Relaxed crystal structures

Na2ZrS3 (C2/m), relaxed in r2SCAN:
{"group": "C2/m", "cell": {"a": 6.652, "b": 11.529, "c": 6.919, "beta": 108.96}, "sites": [["Na", "2a", 0, 0, 0], ["Na", "2d", 0, 0.5, 0.5], ["Na", "4g", 0, 0.3418, 0], ["Zr", "4h", 0, 0.1682, 0.5], ["S", "4i", 0.2147, 0, 0.7229], ["S", "8j", 0.2443, 0.1804, 0.2767]]}

K2ThS3 (C2/m), relaxed in r2SCAN:
{"group": "C2/m", "cell": {"a": 7.431, "b": 12.852, "c": 7.735, "beta": 108.9}, "sites": [["K", "2a", 0, 0, 0], ["K", "2d", 0, 0.5, 0.5], ["K", "4g", 0, 0.3439, 0], ["Th", "4h", 0, 0.1677, 0.5], ["S", "4i", 0.2016, 0, 0.71], ["S", "8j", 0.2428, 0.1853, 0.2879]]}

K2SnS3 (P-1), relaxed in r2SCAN:
{"group": "P-1", "cell": {"a": 6.743, "b": 7.455, "c": 8.25, "alpha": 75.76, "beta": 73.57, "gamma": 67.19}, "sites": [["K", "2i", 0.092, 0.2089, 0.1233], ["K", "2i", 0.3554, 0.5379, 0.307], ["Sn", "2i", 0.3511, 0.0648, 0.693], ["S", "2i", 0.1515, 0.396, 0.7188], ["S", "2i", 0.2754, 0.9501, 0.4655], ["S", "2i", 0.3639, 0.8172, 0.9322]]}
